Relaxed structures from a DFT study of Cu on Mg's site in MgO (Fm-3m)

They can include metastable forms and reference structures, such as a clean host or a free molecule. Learned potentials proposed many of the starting structures, and made any amorphous part.

A periodic cell (CuMg79O80, charge +1, net moment 2 μB), relaxed in HSE06:
160
Lattice="4.2019 8.4039 -8.4039 8.4039 8.4039 4.2019 8.4039 -8.4039 4.2019" pbc="T T T"
Mg 4.201 6.294 -6.294
O 6.296 6.309 -6.309
Mg 6.31 8.404 -6.295
O 8.411 2.091 -4.202
Mg 10.496 2.11 -4.202
O 2.1 4.202 -4.202
Mg 4.2 4.202 -4.201
O 6.301 4.202 -4.203
Mg 8.402 4.203 -4.203
O 10.515 4.195 -4.203
O 4.202 6.314 -4.209
Mg 6.303 6.301 -4.202
O 8.402 6.303 -4.206
Mg 10.502 6.308 -4.203
O 6.29 8.404 -4.212
Mg 8.404 8.404 -4.205
O 10.501 8.404 -4.206
O 8.402 10.505 -4.206
Mg 10.502 10.501 -4.204
O 10.515 12.614 -4.203
O 12.605 0 -2.173
Mg 6.302 0 -2.101
O 8.413 0 -2.113
Mg 10.496 0 -2.093
O 2.094 2.096 -2.095
Mg 4.201 2.104 -2.102
O 6.302 2.1 -2.101
Mg 8.403 2.104 -2.1
O 10.511 2.096 -2.107
Mg 12.605 2.11 -2.093
O 14.7 2.096 -2.108
O 4.2 4.202 -2.099
Mg 6.302 4.202 -2.101
O 8.405 4.202 -2.103
Mg 10.503 4.204 -2.1
O 12.604 4.195 -2.112
Mg 14.707 4.204 -2.099
O 6.302 6.305 -2.101
Mg 8.403 6.301 -2.106
O 10.502 6.303 -2.102
Mg 12.603 6.308 -2.099
O 14.705 6.303 -2.099
Mg 6.302 8.404 -2.101
O 8.4 8.404 -2.109
Mg 10.505 8.404 -2.106
O 12.601 8.404 -2.098
Mg 14.701 8.404 -2.101
O 16.815 8.404 -2.087
Mg 8.403 10.508 -2.106
O 10.502 10.505 -2.102
Mg 12.603 10.501 -2.099
O 14.705 10.505 -2.099
Mg 10.503 12.605 -2.1
O 12.604 12.614 -2.112
Mg 14.707 12.605 -2.099
Mg 6.307 -2.103 0
O 8.407 -2.1 -0.001
Mg 10.504 -2.102 0.001
Cu -0.001 0.001 0
O 2.027 0.001 0
Mg 4.237 0 0
O 6.31 0 -0.003
Mg 8.406 0 0
O 10.518 0 -0.008
Mg 12.605 0 0.036
Mg 2.109 2.111 0
O 4.194 2.091 0
Mg 6.307 2.104 0
O 8.407 2.101 -0.001
Mg 10.504 2.103 0.001
O 12.605 2.09 -0.008
Mg 14.707 2.104 0
Mg 4.202 4.203 0.001
O 6.304 4.202 0.002
Mg 8.404 4.202 -0.001
O 10.504 4.202 0
Mg 12.604 4.203 0.001
O 14.704 4.202 -0.002
Mg 16.806 4.202 -0.001
Mg 6.301 6.301 0
O 8.403 6.314 0.008
Mg 10.504 6.302 -0.001
O 12.601 6.303 0.001
Mg 14.701 6.301 0
O 16.815 6.314 0
Mg 18.9 6.294 0
Mg 8.403 8.404 -0.036
O 10.49 8.404 0.008
Mg 12.602 8.404 0
O 14.698 8.404 0.003
Mg 16.771 8.404 0
O 18.981 8.404 0
Mg 10.504 10.507 -0.001
O 12.601 10.505 0.001
Mg 14.701 10.508 0
O 4.201 -4.201 2.101
Mg 6.301 -4.2 2.1
O 8.404 -4.209 2.112
Mg 10.506 -4.2 2.1
Mg 4.203 -2.102 2.101
O 6.303 -2.101 2.099
Mg 8.405 -2.096 2.099
O 10.506 -2.101 2.102
Mg 12.605 -2.103 2.106
O 4.193 0.001 2.087
Mg 6.308 0.001 2.102
O 8.407 0 2.098
Mg 10.504 0.001 2.106
O 12.608 0 2.109
Mg 4.203 2.103 2.101
O 6.303 2.102 2.099
Mg 8.405 2.097 2.099
O 10.506 2.102 2.102
Mg 12.605 2.104 2.106
O 14.706 2.1 2.101
O 4.201 4.202 2.101
Mg 6.301 4.201 2.1
O 8.404 4.21 2.112
Mg 10.506 4.201 2.1
O 12.604 4.202 2.103
Mg 14.706 4.202 2.101
O 16.809 4.202 2.099
O 6.308 6.309 2.108
Mg 8.403 6.294 2.093
O 10.498 6.309 2.107
Mg 12.605 6.301 2.1
O 14.706 6.305 2.101
Mg 16.807 6.301 2.102
O 18.915 6.309 2.095
Mg 10.512 8.404 2.093
O 12.595 8.404 2.113
O 8.403 8.404 2.174
O 8.403 -6.375 4.202
Mg 8.403 -4.165 4.202
O 10.493 -4.209 4.203
O 8.403 -2.095 4.202
Mg 10.506 -2.096 4.204
O 12.606 -2.1 4.206
Mg 8.403 0 4.202
O 10.507 0 4.206
Mg 12.605 0 4.205
O 14.718 0 4.212
O 8.403 2.096 4.202
Mg 10.506 2.097 4.204
O 12.606 2.101 4.206
Mg 14.705 2.104 4.202
O 16.807 2.09 4.21
Mg 8.403 4.166 4.202
O 10.493 4.21 4.203
Mg 12.606 4.202 4.203
O 14.708 4.202 4.204
Mg 16.808 4.203 4.201
Mg 10.513 6.294 4.202
O 12.598 6.314 4.202
O 8.403 6.376 4.202
Mg 12.604 -2.102 6.303
Mg 14.698 0 6.295
Mg 12.604 2.103 6.303
O 14.712 2.096 6.31
Mg 16.807 2.111 6.294

A periodic cell (CuMg79O80, net moment 1 μB), relaxed in HSE06:
160
Lattice="4.2019 8.4039 -8.4039 8.4039 8.4039 4.2019 8.4039 -8.4039 4.2019" pbc="T T T"
Mg 4.201 6.287 -6.326
O 6.299 6.302 -6.308
Mg 6.303 8.404 -6.319
O 8.404 2.104 -4.201
Mg 10.517 2.111 -4.201
O 2.1 4.202 -4.202
Mg 4.201 4.201 -4.204
O 6.302 4.203 -4.202
Mg 8.403 4.206 -4.202
O 10.496 4.219 -4.201
O 4.202 6.31 -4.214
Mg 6.3 6.304 -4.208
O 8.398 6.308 -4.204
Mg 10.499 6.31 -4.203
O 6.293 8.404 -4.213
Mg 8.399 8.404 -4.206
O 10.502 8.404 -4.202
O 8.398 10.501 -4.204
Mg 10.499 10.499 -4.203
O 10.496 12.589 -4.201
O 12.605 0 -2.164
Mg 6.302 0 -2.101
O 8.403 0 -2.104
Mg 10.503 0 -2.117
O 2.097 2.104 -2.096
Mg 4.2 2.103 -2.098
O 6.302 2.103 -2.101
Mg 8.405 2.103 -2.104
O 10.507 2.104 -2.106
Mg 12.605 2.117 -2.124
O 14.703 2.103 -2.107
O 4.202 4.206 -2.103
Mg 6.302 4.204 -2.101
O 8.402 4.206 -2.098
Mg 10.504 4.209 -2.102
O 12.605 4.219 -2.094
Mg 14.706 4.208 -2.103
O 6.302 6.306 -2.101
Mg 8.401 6.305 -2.1
O 10.5 6.309 -2.097
Mg 12.604 6.309 -2.095
O 14.707 6.308 -2.098
Mg 16.809 6.303 -2.097
Mg 6.302 8.404 -2.101
O 8.399 8.404 -2.1
Mg 10.501 8.404 -2.098
O 12.602 8.404 -2.096
Mg 14.706 8.404 -2.098
O 16.808 8.404 -2.097
Mg 8.401 10.504 -2.1
O 10.5 10.499 -2.097
Mg 12.604 10.499 -2.095
O 14.707 10.501 -2.098
Mg 16.809 10.506 -2.097
Mg 10.504 12.599 -2.102
O 12.605 12.59 -2.094
Mg 14.706 12.6 -2.103
Mg 6.303 -2.101 -0.002
O 8.406 -2.097 -0.005
Mg 10.507 -2.1 -0.007
Cu -0.001 0 0
O 2.116 0 0
Mg 4.21 0 -0.001
O 6.304 0 -0.002
Mg 8.406 0 -0.006
O 10.514 0 -0.013
Mg 12.606 0 0.001
Mg 2.087 2.111 0
O 4.201 2.104 -0.001
Mg 6.303 2.102 -0.002
O 8.406 2.098 -0.005
Mg 10.507 2.101 -0.007
O 12.606 2.095 -0.012
Mg 14.704 2.101 -0.006
Mg 4.202 4.206 0
O 6.303 4.203 0
Mg 8.404 4.201 0.002
O 10.504 4.202 0
Mg 12.605 4.204 -0.002
O 14.706 4.201 0
Mg 16.807 4.199 0
Mg 6.305 6.304 0.006
O 8.402 6.31 0.012
Mg 10.501 6.304 0.007
O 12.603 6.307 0.005
Mg 14.705 6.302 0.002
O 16.808 6.301 0.001
Mg 18.921 6.294 0.001
Mg 8.402 8.404 -0.001
O 10.494 8.404 0.013
Mg 12.603 8.404 0.007
O 14.705 8.404 0.003
Mg 16.798 8.404 0.001
O 18.893 8.404 0.001
Mg 10.501 10.505 0.007
O 12.603 10.502 0.005
Mg 14.705 10.506 0.002
O 4.201 -4.201 2.101
Mg 6.302 -4.196 2.103
O 8.404 -4.185 2.094
Mg 10.505 -4.195 2.102
Mg 4.199 -2.101 2.097
O 6.301 -2.096 2.098
Mg 8.405 -2.094 2.096
O 10.508 -2.094 2.097
Mg 12.607 -2.099 2.1
O 4.2 0 2.098
Mg 6.302 0 2.099
O 8.406 0 2.096
Mg 10.507 0 2.099
O 12.609 0 2.101
Mg 4.199 2.102 2.097
O 6.301 2.097 2.098
Mg 8.405 2.095 2.096
O 10.508 2.095 2.097
Mg 12.607 2.1 2.1
O 14.706 2.098 2.101
O 4.201 4.202 2.101
Mg 6.302 4.197 2.103
O 8.404 4.186 2.094
Mg 10.505 4.196 2.102
O 12.606 4.198 2.099
Mg 14.706 4.2 2.101
O 16.806 4.198 2.104
O 6.305 6.302 2.107
Mg 8.403 6.287 2.125
O 10.501 6.301 2.106
Mg 12.604 6.301 2.104
O 14.706 6.302 2.101
Mg 16.809 6.301 2.098
O 18.911 6.301 2.096
Mg 10.506 8.404 2.117
O 12.605 8.404 2.104
O 8.403 8.404 2.164
O 8.403 -6.204 4.202
Mg 8.403 -4.17 4.202
O 10.513 -4.185 4.201
O 8.403 -2.09 4.202
Mg 10.509 -2.094 4.203
O 12.611 -2.096 4.204
Mg 8.403 0 4.202
O 10.507 0 4.203
Mg 12.61 0 4.206
O 14.716 0 4.214
O 8.403 2.091 4.202
Mg 10.509 2.095 4.203
O 12.611 2.097 4.204
Mg 14.709 2.101 4.208
O 16.806 2.095 4.214
Mg 8.403 4.171 4.202
O 10.513 4.186 4.201
Mg 12.606 4.199 4.202
O 14.707 4.201 4.202
Mg 16.808 4.204 4.204
O 8.403 6.205 4.202
Mg 10.491 6.294 4.202
O 12.604 6.301 4.201
Mg 14.705 0 6.319
O 14.709 2.103 6.309
Mg 16.807 2.117 6.327

A periodic cell (CuMg79O80, charge -1), relaxed in HSE06:
160
Lattice="4.2019 8.4039 -8.4039 8.4039 8.4039 4.2019 8.4039 -8.4039 4.2019" pbc="T T T"
Mg 4.201 6.329 -6.329
O 6.302 6.303 -6.303
Mg 6.276 8.404 -6.329
O 8.416 8.404 -6.291
O 8.39 2.112 -4.203
Mg 10.53 2.076 -4.202
O 2.1 4.203 -4.202
Mg 4.199 4.205 -4.203
O 6.301 4.205 -4.202
Mg 8.405 4.2 -4.204
O 10.493 4.216 -4.202
O 4.2 6.293 -4.188
Mg 6.296 6.308 -4.205
O 8.401 6.304 -4.202
Mg 10.499 6.304 -4.203
O 6.311 8.404 -4.188
Mg 8.397 8.404 -4.205
O 10.506 8.404 -4.199
O 8.401 10.505 -4.202
Mg 10.499 10.505 -4.203
O 10.493 12.593 -4.202
Mg 6.302 0.001 -2.101
O 8.39 0.001 -2.092
Mg 10.53 0.001 -2.128
O 2.1 2.102 -2.1
Mg 4.198 2.098 -2.095
O 6.302 2.104 -2.101
Mg 8.407 2.098 -2.107
O 10.504 2.102 -2.101
Mg 12.605 2.076 -2.127
O 14.706 2.102 -2.101
O 4.201 4.2 -2.1
Mg 6.302 4.203 -2.101
O 8.403 4.2 -2.102
Mg 10.509 4.199 -2.105
O 12.605 4.216 -2.09
Mg 14.702 4.199 -2.105
O 6.302 6.301 -2.101
Mg 8.403 6.299 -2.103
O 10.504 6.305 -2.103
Mg 12.604 6.304 -2.096
O 14.704 6.305 -2.101
Mg 16.811 6.307 -2.096
Mg 6.302 8.404 -2.101
O 8.406 8.404 -2.105
Mg 10.507 8.404 -2.101
O 12.608 8.404 -2.102
Mg 14.706 8.405 -2.103
Mg 8.403 10.51 -2.103
O 10.504 10.504 -2.103
Mg 12.604 10.505 -2.096
O 14.704 10.504 -2.101
Mg 16.811 10.502 -2.096
Mg 10.509 12.61 -2.105
O 12.605 12.593 -2.09
Mg 14.702 12.61 -2.105
O 12.605 0.001 -1.979
Mg 6.305 -2.105 0
O 8.404 -2.1 -0.002
Mg 10.509 -2.097 -0.003
Cu 0 0 0
O 2.222 0.001 0.001
Mg 4.223 0.001 0.002
O 6.307 0.001 0.003
Mg 8.407 0.001 -0.006
O 10.492 0.001 0.013
Mg 12.604 0.001 0.022
Mg 2.074 2.076 0.001
O 4.215 2.112 0.001
Mg 6.305 2.106 0
O 8.404 2.101 -0.002
Mg 10.509 2.098 -0.003
O 12.604 2.112 0.014
Mg 14.7 2.098 -0.004
Mg 4.2 4.2 0.003
O 6.303 4.205 0
Mg 8.406 4.205 0.002
O 10.504 4.203 0
Mg 12.603 4.2 -0.001
O 14.705 4.2 0
Mg 16.809 4.205 -0.002
Mg 6.308 6.308 0.004
O 8.404 6.293 -0.013
Mg 10.499 6.307 0.004
O 12.605 6.304 0.003
Mg 14.704 6.299 0.001
O 16.794 6.293 -0.001
Mg 18.934 6.329 0
Mg 8.405 8.404 -0.022
O 10.516 8.405 -0.012
Mg 12.601 8.404 0.006
O 14.702 8.404 -0.002
Mg 16.785 8.404 -0.001
O 18.787 8.404 0
Mg 10.499 10.502 0.004
O 12.605 10.505 0.003
Mg 14.704 10.51 0.001
O 8.404 8.405 1.98
O 4.201 -4.201 2.101
Mg 6.307 -4.205 2.106
O 8.404 -4.188 2.09
Mg 10.5 -4.205 2.106
Mg 4.198 -2.097 2.096
O 6.304 -2.099 2.102
Mg 8.404 -2.1 2.096
O 10.504 -2.099 2.103
Mg 12.606 -2.105 2.104
Mg 6.303 0.001 2.104
O 8.401 0.001 2.103
Mg 10.502 0.001 2.102
O 12.603 0.001 2.106
Mg 4.198 2.098 2.096
O 6.304 2.1 2.101
Mg 8.404 2.101 2.096
O 10.504 2.1 2.103
Mg 12.606 2.106 2.104
O 14.706 2.104 2.101
O 4.201 4.203 2.101
Mg 6.307 4.206 2.106
O 8.404 4.189 2.09
Mg 10.5 4.206 2.106
O 12.605 4.205 2.102
Mg 14.706 4.203 2.101
O 16.807 4.205 2.1
O 6.303 6.303 2.101
Mg 8.404 6.329 2.127
O 10.504 6.303 2.102
Mg 12.601 6.308 2.107
O 14.706 6.301 2.101
Mg 16.811 6.308 2.095
O 18.908 6.303 2.101
Mg 10.478 8.404 2.128
O 12.619 8.404 2.092
O 8.403 -6.18 4.202
Mg 8.403 -4.179 4.202
O 10.515 -4.188 4.203
O 8.403 -2.093 4.202
Mg 10.509 -2.1 4.203
O 12.608 -2.1 4.203
Mg 8.403 0.001 4.202
O 10.503 0.001 4.2
Mg 12.611 0.001 4.206
O 14.697 0.001 4.189
O 8.403 2.094 4.202
Mg 10.509 2.101 4.203
O 12.608 2.101 4.203
Mg 14.712 2.098 4.206
O 16.808 2.112 4.189
Mg 8.403 4.18 4.202
O 10.515 4.189 4.203
Mg 12.604 4.205 4.204
O 14.707 4.2 4.202
Mg 16.809 4.2 4.204
O 8.403 6.181 4.202
Mg 10.478 6.329 4.203
O 12.619 6.293 4.203
O 12.592 0.001 6.291
Mg 14.733 0.001 6.329
O 14.707 2.102 6.303
Mg 16.807 2.076 6.329

A periodic cell (CuMg79O80, charge +1, net moment 2 μB), relaxed in DD-r2SCAN (33.3% exact exchange):
160
Lattice="4.1658 8.3316 -8.3316 8.3316 8.3316 4.1658 8.3316 -8.3316 4.1658" pbc="T T T"
O 6.241 6.254 -6.254
O 8.33 4.166 -6.248
Mg 4.165 6.239 -6.239
Mg 8.332 6.247 -6.247
Mg 6.256 8.332 -6.239
Mg 8.332 10.416 -6.247
Cu 12.496 0 -4.165
O 12.496 2.001 -4.165
O 8.338 2.072 -4.164
Mg 10.404 2.092 -4.165
Mg 4.164 4.165 -4.164
O 6.246 4.166 -4.166
Mg 8.329 4.167 -4.165
O 10.424 4.158 -4.165
Mg 12.496 4.197 -4.165
Mg 6.249 6.247 -4.164
O 8.329 6.249 -4.169
O 4.165 6.26 -4.173
Mg 10.412 6.253 -4.166
O 12.496 6.253 -4.165
O 6.236 8.332 -4.175
Mg 8.331 8.332 -4.167
O 10.411 8.332 -4.169
Mg 12.496 8.332 -4.165
O 8.329 10.415 -4.169
Mg 10.412 10.411 -4.166
O 12.496 10.411 -4.165
O 10.424 12.506 -4.165
Mg 12.496 12.466 -4.165
O 12.496 14.663 -4.165
O 12.496 0 -2.165
Mg 6.247 0 -2.082
O 8.34 0 -2.094
Mg 10.405 0 -2.073
O 2.075 2.077 -2.076
Mg 4.165 2.085 -2.083
O 6.247 2.081 -2.082
Mg 8.33 2.085 -2.08
O 10.42 2.077 -2.088
Mg 12.496 2.092 -2.073
O 14.573 2.077 -2.088
O 4.163 4.166 -2.081
Mg 6.247 4.166 -2.082
O 8.332 4.166 -2.083
Mg 10.412 4.168 -2.081
O 12.496 4.158 -2.093
Mg 14.58 4.168 -2.08
O 16.662 4.166 -2.082
Mg 8.33 6.247 -2.086
O 10.412 6.248 -2.082
O 14.579 6.248 -2.08
Mg 16.66 6.247 -2.082
O 6.247 6.25 -2.082
Mg 12.495 6.253 -2.081
O 8.328 8.332 -2.088
Mg 10.413 8.332 -2.087
O 12.492 8.332 -2.079
Mg 14.574 8.332 -2.082
O 16.67 8.332 -2.068
Mg 8.33 10.416 -2.086
O 10.412 10.415 -2.082
Mg 12.495 10.411 -2.081
O 14.579 10.415 -2.08
Mg 16.66 10.416 -2.082
Mg 10.412 12.496 -2.081
O 12.496 12.506 -2.093
Mg 14.58 12.496 -2.08
O 10.413 -4.166 0.001
Mg 6.252 -2.084 0.001
O 8.334 -2.083 0
Mg 10.413 -2.084 0.003
O 1.999 0 0.001
Mg 4.195 0 0.001
O 6.254 0 -0.002
Mg 8.333 0 0.002
O 10.427 0 -0.007
Mg 12.496 0 0.032
Mg 2.091 2.092 0.001
O 4.156 2.072 0.001
Mg 6.252 2.085 0.001
O 8.334 2.083 0
Mg 10.413 2.085 0.003
O 12.497 2.072 -0.007
Mg 14.581 2.085 0.002
Mg 4.165 4.167 0.001
O 6.249 4.166 0.003
Mg 8.331 4.165 0
O 10.413 4.166 0.001
Mg 12.496 4.167 0.002
O 14.578 4.166 0
Mg 16.661 4.165 0.001
Mg 6.246 6.247 0.001
Mg 10.414 6.247 -0.001
O 12.492 6.249 0.002
Mg 14.575 6.247 0.001
Mg 18.736 6.239 0.001
O 8.33 6.26 0.009
O 16.67 6.26 0.001
Mg 8.33 8.332 -0.029
O 10.4 8.332 0.009
Mg 12.494 8.332 0
O 14.573 8.332 0.004
Mg 16.631 8.332 0.001
O 18.828 8.332 0.001
Mg 10.414 10.416 -0.001
O 12.492 10.415 0.002
Mg 14.575 10.416 0.001
Mg 6.246 -4.164 2.082
O 8.331 -4.174 2.095
Mg 10.415 -4.164 2.083
O 6.248 -2.083 2.082
Mg 8.332 -2.079 2.082
O 10.415 -2.083 2.084
Mg 12.496 -2.084 2.088
O 4.156 0 2.07
Mg 6.252 0 2.084
O 8.334 0 2.081
Mg 10.413 0 2.089
O 12.499 0 2.09
Mg 14.579 0 2.084
O 6.248 2.083 2.082
Mg 8.332 2.079 2.083
O 10.415 2.083 2.084
Mg 12.496 2.085 2.088
O 14.579 2.081 2.084
Mg 6.246 4.164 2.082
O 8.331 4.174 2.095
Mg 10.415 4.164 2.083
O 12.495 4.166 2.085
Mg 14.579 4.166 2.084
O 16.663 4.166 2.083
Mg 8.33 6.239 2.075
Mg 12.497 6.247 2.082
Mg 16.661 6.247 2.085
O 6.254 6.254 2.091
O 10.407 6.254 2.09
O 14.579 6.25 2.084
O 18.751 6.254 2.078
Mg 10.421 8.332 2.075
O 12.486 8.332 2.096
O 8.33 8.332 2.167
O 10.402 -4.174 4.167
Mg 10.415 -2.079 4.168
O 12.497 -2.083 4.171
O 10.416 0 4.171
Mg 12.495 0 4.169
O 14.591 0 4.177
Mg 10.415 2.079 4.168
O 12.497 2.083 4.171
Mg 14.577 2.085 4.166
O 16.662 2.072 4.175
O 10.402 4.174 4.167
Mg 12.497 4.165 4.167
O 14.58 4.166 4.168
Mg 16.662 4.167 4.166
Mg 10.422 6.239 4.167
O 12.488 6.26 4.166
Mg 14.57 0 6.241
Mg 16.662 2.092 6.241
O 14.585 2.077 6.256

A periodic cell (CuMg79O80, net moment 1 μB), relaxed in DD-r2SCAN (33.3% exact exchange):
160
Lattice="4.1658 8.3316 -8.3316 8.3316 8.3316 4.1658 8.3316 -8.3316 4.1658" pbc="T T T"
Mg 4.164 6.239 -6.265
O 6.246 6.249 -6.253
Mg 6.256 8.332 -6.266
O 8.33 4.166 -6.248
Cu 12.496 0 -4.165
O 8.324 2.089 -4.164
Mg 10.415 2.083 -4.164
O 12.496 2.14 -4.165
Mg 4.164 4.166 -4.167
O 6.245 4.169 -4.166
Mg 8.329 4.168 -4.165
O 10.408 4.174 -4.164
Mg 12.496 4.184 -4.165
O 4.165 6.256 -4.176
Mg 6.246 6.25 -4.17
O 8.327 6.252 -4.165
Mg 10.411 6.252 -4.165
O 12.496 6.254 -4.165
O 6.24 8.332 -4.176
Mg 8.329 8.332 -4.168
O 10.413 8.332 -4.164
Mg 12.496 8.332 -4.165
O 8.327 10.412 -4.165
Mg 10.411 10.411 -4.165
O 12.496 10.409 -4.165
O 10.408 12.489 -4.164
Mg 12.496 12.479 -4.165
O 12.496 14.524 -4.165
Mg 6.247 0 -2.082
O 8.324 0 -2.08
Mg 10.404 0 -2.099
O 12.496 0 -2.146
O 2.081 2.084 -2.078
Mg 4.166 2.085 -2.08
O 6.247 2.086 -2.082
Mg 8.329 2.085 -2.084
O 10.414 2.084 -2.086
Mg 12.496 2.093 -2.1
O 14.578 2.083 -2.087
O 4.165 4.17 -2.084
Mg 6.247 4.169 -2.082
O 8.33 4.17 -2.079
Mg 10.412 4.17 -2.083
O 12.495 4.174 -2.079
Mg 14.579 4.168 -2.084
O 16.662 4.166 -2.082
Mg 16.661 6.248 -2.079
O 6.247 6.252 -2.082
Mg 8.329 6.251 -2.081
O 10.41 6.253 -2.078
Mg 12.495 6.252 -2.079
O 14.578 6.25 -2.081
O 8.328 8.332 -2.081
Mg 10.411 8.332 -2.079
O 12.493 8.332 -2.078
Mg 14.577 8.332 -2.082
O 16.656 8.332 -2.083
Mg 8.329 10.413 -2.081
O 10.41 10.411 -2.078
Mg 12.495 10.412 -2.079
O 14.578 10.413 -2.081
Mg 16.661 10.415 -2.079
Mg 10.412 12.494 -2.083
O 12.495 12.489 -2.079
Mg 14.579 12.495 -2.084
O 10.413 -4.166 0.001
Mg 6.25 -2.085 0
O 8.332 -2.082 -0.002
Mg 10.414 -2.082 -0.005
O 2.134 0 0.001
Mg 4.18 0 0.001
O 6.251 0 0.001
Mg 8.331 0 -0.003
O 10.421 0 -0.011
Mg 12.496 0 -0.002
Mg 2.08 2.083 0.001
O 4.171 2.089 0
Mg 6.25 2.086 0
O 8.332 2.082 -0.002
Mg 10.414 2.082 -0.005
O 12.496 2.076 -0.01
Mg 14.578 2.082 -0.004
Mg 4.166 4.168 0.001
O 6.249 4.169 0.002
Mg 8.331 4.166 0.003
O 10.413 4.166 0.001
Mg 12.496 4.165 -0.001
O 14.577 4.163 0
Mg 16.661 4.163 0.001
Mg 10.412 6.249 0.007
O 12.494 6.25 0.004
Mg 14.577 6.246 0.002
O 16.656 6.243 0.002
Mg 18.746 6.248 0.001
Mg 6.248 6.25 0.007
O 8.33 6.256 0.012
Mg 8.33 8.332 0.004
O 10.405 8.332 0.013
Mg 12.495 8.332 0.005
O 14.576 8.332 0.001
Mg 16.646 8.332 0.001
O 18.693 8.332 0.001
Mg 10.412 10.414 0.007
O 12.494 10.414 0.004
Mg 14.577 10.417 0.002
Mg 6.247 -4.163 2.086
O 8.331 -4.157 2.081
Mg 10.414 -4.162 2.085
Mg 4.166 -2.083 2.081
O 6.249 -2.081 2.083
Mg 8.332 -2.08 2.081
O 10.416 -2.079 2.08
Mg 12.497 -2.081 2.083
O 4.171 0 2.086
Mg 6.25 0 2.084
O 8.333 0 2.08
Mg 10.415 0 2.081
O 12.499 0 2.083
Mg 14.579 0 2.084
Mg 4.166 2.083 2.081
O 6.249 2.082 2.083
Mg 8.332 2.08 2.081
O 10.416 2.079 2.08
Mg 12.497 2.081 2.083
O 14.579 2.079 2.084
Mg 6.247 4.164 2.086
O 8.331 4.157 2.081
Mg 10.414 4.162 2.085
O 12.497 4.162 2.081
Mg 14.579 4.163 2.084
O 16.661 4.162 2.086
O 6.248 6.249 2.089
Mg 8.33 6.239 2.102
O 10.413 6.248 2.088
Mg 12.498 6.247 2.086
O 14.579 6.246 2.084
Mg 16.66 6.247 2.082
O 18.745 6.248 2.08
O 8.33 8.332 2.149
Mg 10.422 8.332 2.102
O 12.502 8.332 2.083
O 10.418 -4.157 4.166
Mg 10.416 -2.08 4.167
O 12.499 -2.08 4.167
O 10.413 0 4.166
Mg 12.497 0 4.17
O 14.586 0 4.178
Mg 10.416 2.08 4.167
O 12.499 2.08 4.167
Mg 14.58 2.082 4.172
O 16.662 2.076 4.178
O 10.418 4.157 4.166
Mg 12.497 4.163 4.167
O 14.581 4.163 4.168
Mg 16.663 4.165 4.169
Mg 10.412 6.248 4.166
O 12.502 6.243 4.166
Mg 14.57 0 6.268
O 14.58 2.083 6.255
Mg 16.662 2.093 6.268
